Relaxed structures: amorphous SiO2/HfO2 with an oxide layer of 75% Be and 25% Na

Each slab has the added oxide between SiO2 below and HfO2 above. Learned potentials melted, quenched and relaxed it. DFT then relaxed only its middle, for up to 12 steps.

A slab (Be6Hf24Na2O103Si24), relaxed in r2SCAN:
159
Lattice="10.5 0 0 0 10.5 0 0 0 28" pbc="T T F"
O 3.771 7.743 5.429
O 9.585 5.311 5.532
O 9.933 0.17 5.707
O 9.465 2.635 5.655
O 1.26 6.575 5.706
O 5.697 9.625 5.709
O 1.648 9.165 5.806
O 7.476 1.032 6.069
Si 2.315 7.725 6.125
O 9.752 8.157 6.085
O 6.062 6.858 6.2
Si 5.131 8.196 6.216
Si 10.224 6.617 6.27
Si 9.016 1.282 6.423
O 4.958 1.707 6.406
Si 0.182 9.459 6.422
Si 6.038 0.501 6.532
Si 9.757 3.975 6.46
O 5.662 4.224 6.774
O 0.708 3.971 7.177
Si 4.71 3.021 7.344
O 3.136 3.356 7.372
Si 5.891 5.716 7.374
O 8.655 4.036 7.649
O 2.402 7.455 7.735
O 9.818 6.382 7.842
O 4.741 8.423 7.786
O 9.345 1.273 8.044
O 0.458 9.829 7.998
O 6.136 0.165 8.092
Si 1.774 3.389 8.242
O 4.539 5.926 8.265
O 7.151 5.95 8.363
Si 8.667 5.42 8.483
Si 3.788 7.325 8.542
O 1.317 1.88 8.673
Si 0.189 0.711 8.832
O 5.104 2.772 8.888
Si 5.485 1.144 9.386
O 1.98 4.387 9.457
Na 1.095 8.138 9.508
O 4.286 0.16 9.9
O 8.913 4.942 9.989
O 3.496 8.057 9.953
O 10.479 0.285 10.35
O 4.044 5.464 10.75
O 6.281 1.567 10.786
Si 2.481 5.037 10.846
Si 4.264 9.268 10.821
O 5.812 8.76 10.934
O 1.469 6.305 11.004
O 6.779 5.888 11.111
O 8.357 9.422 11.084
Si 8.313 5.385 11.46
O 0.359 8.588 11.632
Si 9.837 9.894 11.587
Si 5.355 5.453 11.737
O 9.394 6.54 11.76
O 2.362 3.92 11.981
Si 7.059 8.926 11.957
Si 0.387 6.99 12.063
Si 5.737 2.313 12.151
O 5.601 3.912 12.153
O 3.495 9.442 12.18
O 4.202 1.876 12.416
O 8.334 4.285 12.616
O 9.721 0.208 12.948
Si 2.883 2.698 12.913
O 7.479 7.718 12.931
O 4.898 6.388 12.95
O 1.713 1.689 13.145
O 6.623 9.981 13.111
O 6.707 2.028 13.479
O 0.898 6.6 13.501
Be 2.865 9.172 13.527
Be 6.985 0.588 14.029
O 3.17 3.437 14.347
O 1.631 9.736 14.27
Hf 0.399 0.955 14.447
Hf 8.048 3.39 14.422
Si 4.524 6.918 14.435
O 3.211 7.851 14.376
O 9.877 2.745 14.458
Na 0.903 4.513 14.616
Hf 7.71 8.572 14.73
O 9.674 8.398 14.817
Hf 1.044 7.891 15.115
O 7.124 4.9 15.233
O 5.762 7.658 15.173
O 7.604 0.087 15.334
Be 4.21 4.112 15.33
O 4.413 5.601 15.4
Be 2.98 2.496 15.676
O 1.622 2.119 16.146
O 1.148 6.157 16.186
O 10.189 0.374 16.276
O 4.33 2.877 16.288
O 8.077 2.634 16.538
O 7.814 7.571 16.456
Hf 6.325 6.034 16.642
O 1.258 8.729 17.017
Hf 8.363 0.671 17.236
Be 0.091 9.671 17.172
O 3.813 9.134 17.448
Be 2.541 8.361 17.813
O 5.228 4.946 17.874
O 7.838 5.459 17.901
O 9.346 9.481 18.034
O 6.824 10.111 18.001
Hf 1.177 2.603 18.095
O 2.425 4.205 18.099
O 10.308 4.187 18.061
Hf 1.163 5.823 18.093
Hf 4.553 3.223 18.304
Hf 8.322 3.618 18.302
Hf 8.326 7.809 18.332
Hf 5.227 9.236 18.646
O 9.67 1.796 18.662
O 6.407 2.355 18.721
O 2.629 7.097 18.728
O 6.252 7.478 18.684
O 2.928 1.8 18.8
O 9.986 6.875 18.82
O 1.115 3.151 20.42
O 4.621 3.15 20.413
O 8.119 3.152 20.416
O 1.12 8.402 20.43
O 4.622 8.403 20.43
O 8.123 8.405 20.431
O 1.119 0.624 20.617
O 4.62 0.623 20.616
O 8.12 0.624 20.624
O 1.121 5.876 20.617
O 4.621 5.877 20.613
O 8.12 5.879 20.618
Hf 2.87 1.74 20.9
Hf 6.369 1.739 20.902
Hf 9.869 1.742 20.906
Hf 2.871 6.993 20.911
Hf 6.37 6.994 20.91
Hf 9.871 6.995 20.912
Hf 1.119 4.405 22.004
Hf 4.62 4.403 21.998
Hf 8.118 4.403 22.002
Hf 1.119 9.658 22.012
Hf 4.619 9.658 22.013
Hf 8.12 9.656 22.017
O 2.869 0.307 22.434
O 6.366 0.305 22.438
O 9.871 0.307 22.438
O 2.871 3.112 22.369
O 6.368 3.11 22.371
O 9.866 3.111 22.377
O 2.871 5.552 22.431
O 6.367 5.551 22.431
O 9.869 5.552 22.432
O 2.87 8.364 22.384
O 6.371 8.361 22.386
O 9.873 8.364 22.387

A slab (Be6Hf24Na2O103Si24), relaxed in r2SCAN:
159
Lattice="10.5 0 0 0 10.5 0 0 0 28" pbc="T T F"
O 0.125 0.099 5.335
O 0.422 7.996 5.392
O 2.744 9.601 5.541
O 8.546 9.056 5.638
O 8.246 1.367 5.759
Si 1.164 9.407 5.8
O 7.656 3.997 5.943
O 8.871 6.288 5.902
Si 9.131 0.048 6.041
Si 9.46 7.758 6.122
O 4.395 0.877 6.491
O 6.388 6.367 6.478
O 4.925 8.612 6.556
Si 7.792 2.586 6.749
Si 7.702 5.45 6.678
Si 3.871 9.848 6.726
O 3.899 6.18 7.199
Si 5.206 7.167 7.239
O 3.931 3.467 7.303
O 6.352 2.299 7.402
O 1.158 9.436 7.412
Si 4.771 2.083 7.534
O 9.299 10.493 7.671
O 9.624 7.905 7.758
O 8.867 2.793 7.96
Si 3.706 4.853 8.134
Si 10.282 9.322 8.218
O 7.91 5.144 8.283
O 3.472 9.816 8.314
O 2.251 5.004 8.833
O 5.641 7.363 8.804
O 4.45 1.598 9.048
O 10.262 4.598 9.028
Si 8.786 3.986 9.071
O 4.768 4.99 9.371
Si 4.033 0.15 9.633
Si 1.037 5.055 9.843
Na 8.61 6.953 9.779
O 10.332 9.439 9.782
Si 5.495 6.288 10.067
O 0.733 6.608 10.249
O 5.385 10.141 10.382
O 8.233 3.682 10.514
O 2.726 0.275 10.605
O 6.861 5.84 10.778
O 1.203 4.195 11.186
O 4.641 7.064 11.219
Si 9.654 9.628 11.244
O 8.131 10.087 11.172
Be 7.311 4.478 11.441
Si 6.495 10.319 11.622
Si 0.791 7.38 11.662
O 1.886 8.54 11.667
O 9.802 8.077 11.813
Si 1.904 10.156 11.853
O 0.288 0.065 11.988
O 6.425 1.233 12.315
O 6.248 8.889 12.398
Si 5.249 7.633 12.634
Si 1.569 4.547 12.728
O 1.275 6.245 12.752
O 6.978 4.11 12.971
O 3.002 4.049 13.101
O 2.691 0.015 13.198
Be 6.338 2.472 13.411
O 5.879 6.446 13.492
O 3.991 8.138 13.539
O 0.429 4.085 13.782
O 4.816 2.423 14.149
Be 3.41 2.967 14.113
Si 6.888 5.337 14.098
Si 3.628 9.622 14.2
O 8.303 6.175 14.345
Be 1.163 6.71 14.335
Na 9.156 0.335 14.411
O 0.01 7.627 14.485
O 4.946 10.316 14.66
Be 5.529 1.202 14.789
O 7.045 1.808 14.792
O 2.083 2.478 15.083
O 2.333 6.205 15.123
Si 9.039 7.467 15.06
O 8.203 8.833 15.141
Si 0.563 3.205 15.16
O 2.666 8.95 15.322
O 9.796 2.28 15.388
Be 3.242 7.434 15.374
O 6.488 4.841 15.571
O 0.78 4.139 16.523
Hf 7.84 2.03 16.604
O 9.122 7.033 16.691
O 3.815 7.265 16.818
O 8.953 0.326 16.896
O 1.178 0.387 16.943
O 6.467 0.378 16.863
O 3.681 0.461 17.048
O 3.445 3.904 16.998
O 6.536 7.464 16.972
O 8.549 3.917 17.058
Hf 7.525 5.675 17.144
O 1.26 7.484 17.147
Hf 7.553 9.233 17.146
Hf 2.408 2.048 17.169
Hf 2.274 5.663 17.186
Hf 2.278 9.239 17.377
O 6.118 2.495 17.982
Hf 5.136 0.549 18.394
Hf 10.242 0.48 18.436
Hf 10.062 3.904 18.425
Hf 5.034 7.435 18.42
O 0.901 2.304 18.511
Hf 4.804 3.918 18.484
O 6.062 5.509 18.484
Hf 10.264 7.386 18.492
O 0.824 5.54 18.639
O 6.066 9.227 18.667
O 8.792 9.01 18.786
O 0.795 9.224 18.815
O 8.88 2.107 18.876
O 3.657 2.157 18.925
O 3.551 5.721 18.884
O 8.798 5.722 18.897
O 3.582 9.049 18.892
O 4.731 0.399 20.548
O 4.73 7.399 20.55
O 9.983 0.4 20.559
O 4.731 3.906 20.553
O 9.982 3.903 20.56
O 9.983 7.397 20.559
O 2.204 0.399 20.745
O 7.456 0.4 20.749
O 2.201 3.903 20.74
O 7.457 3.901 20.75
O 2.201 7.396 20.746
O 7.455 7.401 20.752
Hf 3.32 2.152 21.027
Hf 8.573 2.15 21.04
Hf 3.321 5.65 21.032
Hf 8.573 5.652 21.043
Hf 3.319 9.148 21.029
Hf 8.571 9.151 21.042
Hf 0.738 0.399 22.14
Hf 5.981 0.399 22.134
Hf 0.739 3.899 22.141
Hf 5.985 3.9 22.137
Hf 0.736 7.397 22.144
Hf 5.981 7.4 22.138
O 4.688 2.151 22.502
O 9.943 2.15 22.514
O 4.687 5.659 22.511
O 9.94 5.656 22.52
O 4.688 9.152 22.503
O 9.944 9.152 22.513
O 1.886 2.152 22.557
O 7.13 2.15 22.561
O 1.885 5.645 22.564
O 7.129 5.649 22.565
O 1.886 9.147 22.563
O 7.13 9.151 22.565

A slab (Be6Hf24Na2O103Si24), relaxed in r2SCAN:
159
Lattice="10.5 0 0 0 10.5 0 0 0 28" pbc="T T F"
O 7.008 1.477 5.463
O 7.602 4.289 5.496
O 7.91 9.407 5.548
O 3.692 1.853 5.663
O 8.846 6.849 5.721
O 3.615 4.779 5.764
O 2.352 7.379 5.839
O 5.194 10.15 5.867
O 0.074 8.82 6.071
Si 6.789 10.482 6.107
Si 7.038 2.917 6.233
O 2.514 9.981 6.165
Si 9.007 8.393 6.274
Si 3.836 0.393 6.417
Si 3.943 3.288 6.418
Si 7.943 5.652 6.368
Si 2.973 6.073 6.586
Si 1.629 8.667 6.559
O 6.534 6.389 6.68
O 5.534 3.272 6.773
O 1.665 5.462 7.337
O 8.116 2.613 7.399
O 2.869 3.189 7.647
O 4.109 6.675 7.592
O 8.678 5.124 7.732
O 6.96 10.434 7.728
O 8.649 8.45 7.872
O 3.984 0.674 8.022
O 0.127 3.354 7.951
Si 5.672 6.67 8.012
Si 1.584 4.051 8.115
Si 9.042 3.619 8.247
O 1.655 8.47 8.185
Si 7.398 9.168 8.648
O 6.181 8.06 8.707
O 5.913 5.393 8.98
Si 0.805 8.722 9.531
Si 4.049 1.038 9.6
O 8.166 3.683 9.643
O 0.291 10.284 9.591
O 1.938 4.207 9.726
O 4.774 2.48 9.85
O 10.195 7.626 9.855
Si 7.106 4.876 10.023
O 7.866 9.724 10.054
O 2.536 1.109 10.201
O 10.221 5.126 10.283
O 7.913 6.231 10.446
O 4.825 10.456 10.545
Si 9.495 6.479 10.747
O 1.903 8.97 10.749
Si 1.448 0.068 10.764
Si 0.901 4.292 10.986
Na 3.726 5.593 11.077
O 6.229 4.265 11.239
Si 5.172 3.012 11.358
O 0.254 2.918 11.47
Si 8.121 10.112 11.605
O 8.776 1.099 11.766
Si 5.327 0.204 12.11
O 0.779 0.492 12.143
O 3.911 3.589 12.132
O 1.593 5.217 12.141
O 5.8 1.772 12.162
O 9.778 6.641 12.315
O 9.105 9.048 12.26
Si 10.181 1.671 12.374
O 6.707 9.912 12.35
O 4.254 10.327 13.222
Si 9.303 7.843 13.33
Be 3.504 3.017 13.534
O 2.36 1.942 13.696
Si 1.637 5.503 13.77
O 10.067 2.147 13.898
O 2.358 6.923 14.126
O 7.966 7.337 14.058
O 2.595 4.279 14.309
O 10.433 8.297 14.354
Na 7.099 4.994 14.588
O 0.345 5.151 14.649
Hf 3.126 0.43 14.81
O 4.594 2.881 14.763
O 4.718 5.705 14.905
Be 1.38 8.048 14.915
Hf 1.046 2.875 15.021
Be 3.69 6.828 15.031
Be 3.993 4.344 15.17
O 1.858 9.529 15.206
Be 7.814 7.527 15.534
O 1.904 1.506 16.177
O 8.693 4.742 16.359
O 6.612 7.347 16.398
O 3.743 7.436 16.428
O 4.252 0.629 16.493
O 1.07 7.494 16.456
O 9.026 7.777 16.513
O 3.614 4.176 16.729
O 6.176 4.245 16.715
Hf 10.475 9.339 16.71
O 9.771 0.765 16.839
Hf 5.063 2.511 16.779
Hf 10.372 5.78 16.843
O 0.597 3.691 16.886
Hf 5.229 6.016 17.043
O 6.848 2.07 17.638
Be 0.04 2.237 17.758
Hf 7.807 4.221 18.029
O 1.459 9.524 17.981
O 6.927 9.567 18.015
Hf 2.807 0.567 18.119
Hf 2.619 7.667 18.072
Hf 8.129 0.612 18.155
O 1.466 5.778 18.191
Hf 7.755 7.77 18.17
Hf 2.292 3.93 18.252
O 3.991 2.384 18.534
O 6.721 5.959 18.495
O 9.392 9.275 18.536
O 1.385 2.114 18.589
O 9.234 2.54 18.598
O 9.287 5.875 18.571
O 3.993 6.086 18.637
O 3.84 9.353 18.64
O 8.096 0.641 20.246
O 2.846 0.658 20.247
O 8.096 4.142 20.241
O 2.847 4.152 20.24
O 8.096 7.644 20.244
O 2.846 7.66 20.243
O 5.376 0.649 20.439
O 0.126 0.651 20.442
O 0.125 4.149 20.442
O 5.375 4.149 20.436
O 0.123 7.654 20.443
O 5.375 7.652 20.438
Hf 4.26 2.4 20.725
Hf 9.511 2.398 20.728
Hf 4.264 5.901 20.722
Hf 9.513 5.898 20.727
Hf 4.259 9.401 20.729
Hf 9.509 9.401 20.731
Hf 6.845 0.644 21.831
Hf 1.596 0.654 21.833
Hf 6.848 4.144 21.826
Hf 1.601 4.151 21.828
Hf 6.847 7.644 21.829
Hf 1.598 7.654 21.83
O 2.894 2.407 22.202
O 8.14 2.393 22.199
O 2.897 5.904 22.194
O 5.703 5.898 22.25
O 8.145 5.888 22.199
O 2.892 9.405 22.204
O 8.14 9.389 22.205
O 0.451 2.403 22.258
O 5.699 2.397 22.253
O 0.456 5.903 22.253
O 0.449 9.406 22.259
O 5.698 9.397 22.257

A slab (Be6Hf24Na2O103Si24), relaxed in r2SCAN:
159
Lattice="10.5 0 0 0 10.5 0 0 0 27" pbc="T T F"
O 0.666 5.363 5.039
O 9.705 2.914 5.121
O 2.442 7.147 5.408
O 10.183 0.298 5.548
O 4.953 0.424 5.479
O 7.594 1.298 5.559
O 0.193 8.203 5.645
O 2.316 9.972 5.645
Si 9.18 1.547 5.897
Si 10.303 4.247 5.854
O 4.221 5.457 5.887
Si 0.956 6.766 5.862
O 5.508 2.968 6.014
O 4.506 8.368 6.107
Si 0.749 9.684 6.111
Si 6.073 1.426 6.161
O 6.653 5.391 6.152
Si 3.874 9.891 6.182
O 9.153 5.271 6.313
Si 3.725 6.947 6.344
Si 5.353 4.503 6.532
O 0.578 3.699 7.175
Si 7.882 5.614 7.158
O 9.308 1.839 7.496
O 0.909 6.389 7.461
O 6.154 0.969 7.727
O 0.769 9.697 7.744
O 3.804 10.355 7.746
O 7.91 7.113 7.808
O 3.369 6.848 7.941
O 5.13 4.514 8.153
Si 10.492 2.656 8.271
O 7.689 4.542 8.379
O 1.204 1.643 8.649
Si 2.011 6.292 8.647
Si 4.909 0.551 8.696
Si 1.027 0.063 9.077
Si 6.269 4.798 9.244
O 2.194 4.804 9.312
O 4.392 1.948 9.367
O 9.901 3.59 9.424
Si 7.891 7.042 9.507
Na 8.001 2.324 9.633
O 6.482 6.255 9.837
O 1.633 7.271 9.881
O 4.795 10.024 9.998
O 2.29 10.219 9.97
O 10.286 10.3 10.037
O 7.148 0.538 10.109
O 9.183 6.132 10.067
O 7.634 8.437 10.18
O 5.877 3.821 10.447
Si 9.621 4.643 10.65
Si 4.733 2.723 10.722
Si 2.213 4.572 10.924
Si 7.427 9.812 11.038
Si 3.496 9.923 10.972
O 3.175 3.221 11.231
O 9.522 1.791 11.433
O 0.638 4.532 11.444
Si 2.193 7.322 11.419
Si 9.954 0.266 11.571
O 2.901 5.843 11.63
O 3.357 8.428 11.578
O 8.533 4.101 11.655
O 5.27 2.002 12.022
O 8.763 9.773 11.988
O 3.343 0.477 12.246
O 6.314 9.968 12.276
Be 2.671 1.969 12.378
Be 8.749 2.708 12.394
O 0.985 7.527 12.441
O 0.613 0.107 12.687
Si 6.194 0.975 12.898
O 7.501 1.88 13.215
O 1.645 2.674 13.226
Be 0.459 3.732 13.357
O 8.388 6.992 13.564
O 9.69 2.865 13.829
Be 3.829 0.004 13.877
Hf 10.316 6.981 13.923
O 0.213 5.06 14.236
O 5.36 0.653 14.255
Hf 0.68 1.143 14.377
Be 8.468 1.921 14.491
O 3.018 5.46 14.61
O 4.153 9.027 14.583
O 2.616 0.535 14.722
O 5.899 6.485 14.792
O 9.221 0.584 14.854
Si 7.471 6.877 14.922
Na 5.949 4.064 15.245
Hf 3.929 7.025 15.303
O 10.117 8.01 15.577
O 7.482 8.397 15.613
O 7.985 2.841 15.74
O 2.072 7.944 15.722
O 8.243 5.696 15.77
Hf 5.786 9.622 15.781
O 0.8 2.829 15.926
Hf 9.581 4.211 15.921
O 3.934 3.218 15.975
Hf 2.42 4.484 16.235
O 0.704 10.47 16.251
Hf 9.116 9.71 16.396
Hf 2.71 9.815 16.378
O 7.233 0.192 16.739
O 4.559 0.304 16.792
O 0.541 5.49 16.855
O 4.801 8.195 16.956
O 3.413 6.065 17.134
Hf 0.734 7.417 17.346
Hf 7.767 1.982 17.577
Hf 4.078 2.09 17.576
Hf 0.686 1.694 17.662
O 9.405 0.746 17.825
O 2.434 0.763 17.857
O 9.425 3.334 17.881
O 5.956 2.876 17.972
Be 3.817 7.383 18.009
O 9.673 8.536 17.99
O 2.369 3.315 18.051
O 2.444 8.415 18.087
O 0.677 2.078 19.682
O 4.18 2.075 19.677
O 7.678 2.079 19.677
O 0.685 7.329 19.664
O 4.18 7.327 19.675
O 7.679 7.329 19.668
O 0.685 4.603 19.866
O 4.182 4.603 19.867
O 7.683 4.607 19.865
O 0.683 9.858 19.861
O 4.184 9.854 19.874
O 7.681 9.857 19.868
Hf 9.432 8.744 20.147
Hf 2.433 3.488 20.161
Hf 5.932 3.489 20.156
Hf 9.431 3.491 20.162
Hf 2.432 8.74 20.153
Hf 5.933 8.741 20.158
Hf 0.681 0.823 21.262
Hf 4.183 0.826 21.263
Hf 7.682 0.828 21.261
Hf 0.685 6.08 21.25
Hf 4.184 6.074 21.258
Hf 7.683 6.079 21.253
O 2.432 2.12 21.637
O 5.93 2.12 21.632
O 9.425 2.124 21.639
O 2.427 7.372 21.628
O 5.936 7.369 21.63
O 9.434 7.375 21.618
O 2.435 4.93 21.682
O 5.933 4.928 21.681
O 9.434 4.934 21.68
O 2.429 10.178 21.681
O 5.935 10.178 21.689
O 9.434 10.18 21.678

A slab (Be6Hf24Na2O103Si24), relaxed in r2SCAN:
159
Lattice="10.5 0 0 0 10.5 0 0 0 28" pbc="T T F"
O 9.567 7.525 5.215
O 6.724 8.22 5.193
O 1.742 6.793 5.671
O 4.538 7.1 5.714
Si 8.147 7.855 5.983
Si 5.357 8.448 6.132
Si 0.199 6.823 6.193
O 7.968 3.675 6.363
O 10.166 5.298 6.443
Si 3.17 6.574 6.443
O 4.016 9.436 6.474
O 5.403 3.307 6.643
O 6.979 1.038 6.656
O 3.407 5.007 6.694
O 7.877 6.436 6.827
O 8.493 9.266 6.765
Si 6.842 2.643 6.991
Si 8.683 5.002 7.049
O 6.141 8.973 7.489
Si 7.304 10.127 7.476
Si 4.506 4.257 7.61
O 0.11 7.643 7.595
O 3.148 7.397 7.847
Si 3.329 9.028 7.922
O 1.824 9.548 8.172
O 5.345 5.358 8.523
O 6.963 2.756 8.601
O 3.683 3.305 8.621
O 8.854 4.557 8.622
Si 0.592 8.653 8.759
O 7.638 0.006 9.003
O 9.391 1.949 9.249
O 4.172 9.455 9.238
O 10.077 9.801 9.242
Si 8.335 3.169 9.36
Si 9.043 0.414 9.73
Si 3.054 3.618 10.076
Si 4.99 5.733 10.11
O 1.008 7.835 10.115
O 1.434 3.521 10.413
O 3.503 5.137 10.397
O 4.921 7.29 10.443
Si 4.459 8.842 10.694
O 7.92 3.237 10.923
O 5.975 4.947 11.127
Na 0.339 5.546 11.106
O 8.796 0.357 11.297
O 3.403 2.527 11.258
O 8.646 8.09 11.401
O 3.018 9.051 11.416
Si 1.554 8.403 11.571
O 5.553 9.518 11.642
Si 1.807 2.557 11.773
O 8.468 5.529 11.767
O 1.046 1.214 11.927
Si 7.315 4.419 11.866
Be 8.489 9.498 11.893
Na 6.645 1.182 12.239
O 1.918 7.006 12.364
Si 8.326 6.995 12.514
O 0.564 9.249 12.464
Be 0.432 0.202 12.851
O 1.586 3.497 13.057
O 6.859 7.121 13.174
O 7.747 9.726 13.235
O 7.095 3.806 13.35
O 9.511 6.833 13.615
Hf 5.874 8.837 13.573
Si 2.87 6.953 13.677
O 3.195 5.414 13.87
O 4.151 7.859 13.993
O 4.923 0.143 14.19
O 10.378 0.505 14.401
Si 2.173 4.24 14.375
O 7.434 1.578 14.661
O 2.457 0.589 14.937
Si 7.34 3.173 14.871
O 1.96 7.482 14.944
O 0.815 4.903 15.04
Hf 8.307 10.295 15.041
O 3.152 3.345 15.232
Hf 10.47 6.855 15.269
Si 4.022 0.521 15.427
O 6.692 9.038 15.499
Si 0.982 0.828 15.558
O 9.538 8.672 15.621
O 8.672 3.607 15.669
O 6.092 3.665 15.826
Be 4.457 3.288 15.993
O 0.823 2.253 16.287
O 4.548 1.685 16.461
Hf 3.136 8.111 16.588
Be 6.494 8.141 16.721
O 3.964 9.886 16.677
O 9.463 5.909 16.785
Hf 10.223 3.869 16.885
O 0.868 10.387 16.932
O 5.083 7.317 16.966
O 8.451 0.147 17.062
O 1.006 7.73 17.114
Be 5.994 3.707 17.448
O 4.434 4.251 17.448
O 1.52 4.676 17.449
Hf 9.755 8.992 17.614
O 7.718 7.951 17.688
Be 2.85 3.908 18.043
O 6.473 2.506 18.285
O 9.809 2.381 18.361
O 3.032 7.35 18.412
Hf 4.513 0.938 18.476
O 2.793 2.383 18.478
Hf 4.636 6.013 18.524
Hf 1.114 1.219 18.565
Hf 8.002 1.283 18.62
Hf 1.144 6.304 18.616
Hf 8.389 6.291 18.567
O 6.54 5.29 18.829
O 6.292 0.006 19.021
O 9.93 4.96 19.046
O 9.927 7.547 19.035
O 2.871 10.424 19.068
O 9.961 10.377 19.126
O 2.953 5.038 19.206
O 1.161 1.023 20.711
O 4.673 1.025 20.708
O 8.166 1.03 20.709
O 1.17 6.273 20.703
O 4.665 6.275 20.706
O 8.165 6.278 20.703
O 1.167 3.744 20.899
O 4.666 3.746 20.896
O 8.166 3.751 20.903
O 1.164 8.996 20.901
O 4.666 8.997 20.905
O 8.165 9.001 20.9
Hf 2.916 4.862 21.187
Hf 6.415 4.864 21.186
Hf 9.918 4.862 21.186
Hf 2.915 10.11 21.191
Hf 6.416 10.116 21.193
Hf 9.915 10.116 21.192
Hf 1.165 2.277 22.294
Hf 4.667 2.278 22.291
Hf 8.166 2.278 22.295
Hf 1.165 7.523 22.289
Hf 4.665 7.525 22.292
Hf 8.165 7.528 22.288
O 2.918 0.981 22.661
O 6.42 0.983 22.669
O 9.913 0.982 22.669
O 2.917 3.423 22.717
O 6.413 3.426 22.715
O 9.917 3.425 22.718
O 2.916 6.229 22.662
O 6.415 6.232 22.66
O 9.918 6.232 22.658
O 2.912 8.672 22.72
O 6.416 8.674 22.718
O 9.914 8.673 22.716

A slab (Be6Hf24Na2O103Si24), relaxed in r2SCAN:
159
Lattice="10.5 0 0 0 10.5 0 0 0 28" pbc="T T F"
O 8.241 4.316 5.307
O 5.349 4.508 5.439
O 0.232 5.026 5.426
O 10.277 2.437 5.828
O 2.716 5.594 5.84
O 0.695 7.567 5.897
Si 9.689 3.949 6.012
Si 6.854 4.629 6.122
O 0.072 10.287 6.075
Si 1.188 6.043 6.244
O 8.18 1.117 6.269
O 2.595 9.152 6.255
Si 3.985 4.705 6.365
O 5.634 1.477 6.488
Si 9.772 1.103 6.627
O 3.477 3.138 6.604
O 6.851 6.189 6.631
Si 0.996 9.025 6.563
O 5.046 8.304 7.068
Si 7.044 1.832 7.184
Si 4.295 1.884 7.301
O 6.988 3.467 7.273
Si 3.743 9.258 7.405
O 3.729 0.395 7.618
O 9.613 4.097 7.64
O 4.532 5.652 7.615
Si 5.669 6.847 7.571
O 0.929 5.877 7.855
O 0.747 9.041 8.174
O 9.845 1.242 8.278
O 7.288 1.22 8.68
O 4.702 2.615 8.685
Si 10.188 5.199 8.678
O 3.22 8.6 8.798
O 8.946 6.193 8.963
O 6.398 7.083 8.996
Si 8.745 1.189 9.472
Si 1.723 8.854 9.471
Si 7.686 6.625 9.874
O 0.168 4.569 10.057
Si 4.426 2.837 10.256
O 1.833 10.231 10.28
O 8.835 10.329 10.326
O 9.056 2.457 10.445
O 1.169 2.25 10.527
O 3.525 4.1 10.495
O 1.316 7.668 10.489
Na 5.092 10.012 10.559
O 7.288 5.311 10.701
O 3.702 1.448 10.813
O 7.947 7.903 10.803
O 5.906 2.991 10.936
Si 10.438 3.218 10.912
Si 2.118 1.09 11.091
Si 8.42 9.294 11.518
Be 3.797 5.089 11.585
Si 6.443 4.355 11.676
Si 1.639 7.139 12.022
O 2.702 5.974 12.094
O 7.092 9.99 12.196
O 5.168 5.068 12.345
O 10.351 3.65 12.47
O 9.561 8.927 12.542
O 1.758 0.88 12.629
O 7.5 3.86 12.825
O 0.288 6.571 12.801
O 2.287 8.402 12.821
O 4.67 9.605 12.778
Be 9.594 7.573 13.226
Be 9.076 3.454 13.438
Be 0.401 5.039 13.513
Si 6.073 10.178 13.458
Si 3.485 8.964 13.741
O 5.885 1.25 13.834
Si 2.169 1.063 14.183
Na 3.606 5.678 14.243
O 8.517 7.101 14.222
O 3.089 2.352 14.326
O 8.556 2.278 14.373
Hf 6.639 2.964 14.448
O 9.544 4.696 14.426
O 2.912 10.185 14.62
O 1.467 4.924 14.692
O 4.178 7.891 14.713
O 6.408 9.366 14.806
Si 8.538 5.793 15.1
O 0.902 1.141 15.178
O 4.954 3.988 15.296
Be 3.921 2.854 15.42
O 7.177 4.958 15.406
Be 8.619 1.765 15.829
Hf 5.525 8.281 16.249
Hf 0.52 4.596 16.326
O 7.063 2.195 16.397
O 9.354 5.97 16.55
O 9.146 0.375 16.598
O 4.264 2.196 16.789
O 9.575 2.901 16.756
O 4.319 6.484 16.788
Hf 5.684 5.034 16.943
O 4.387 9.841 16.864
Hf 0.453 1.337 17.057
O 1.613 3.066 17.195
O 6.803 6.82 17.21
Hf 5.786 0.845 17.362
O 6.805 9.54 17.44
O 1.528 5.619 17.624
O 1.959 8.223 18.136
O 1.988 0.83 18.269
O 7.073 4.478 18.321
Hf 8.489 10.02 18.342
Hf 3.166 2.652 18.377
Hf 8.338 2.91 18.428
Hf 8.431 6.272 18.358
Hf 3.038 6.545 18.369
Hf 3.16 9.67 18.456
O 4.211 4.508 18.619
O 7.202 1.195 18.759
O 9.213 8.117 18.761
O 4.486 1.068 18.948
O 9.78 1.176 18.907
O 9.564 4.588 18.908
O 4.45 8.104 18.954
O 8.469 2.846 20.531
O 3.219 2.853 20.53
O 3.218 6.347 20.53
O 8.468 6.35 20.53
O 3.217 9.846 20.529
O 8.467 9.849 20.531
O 0.499 2.847 20.726
O 5.747 2.848 20.728
O 0.496 6.343 20.727
O 5.747 6.349 20.725
O 0.494 9.846 20.727
O 5.748 9.848 20.727
Hf 4.635 1.097 21.011
Hf 9.883 1.097 21.013
Hf 4.633 4.598 21.013
Hf 9.883 4.595 21.014
Hf 4.633 8.099 21.012
Hf 9.882 8.095 21.012
Hf 1.971 2.847 22.116
Hf 7.221 2.847 22.117
Hf 1.97 6.344 22.117
Hf 7.219 6.348 22.116
Hf 1.969 9.845 22.114
Hf 7.221 9.847 22.118
O 0.826 1.097 22.54
O 3.267 1.099 22.482
O 6.075 1.097 22.542
O 8.518 1.1 22.488
O 0.824 4.595 22.543
O 3.267 4.6 22.489
O 6.074 4.599 22.54
O 8.515 4.598 22.485
O 0.826 8.095 22.537
O 3.268 8.097 22.487
O 6.076 8.1 22.539
O 8.518 8.098 22.489
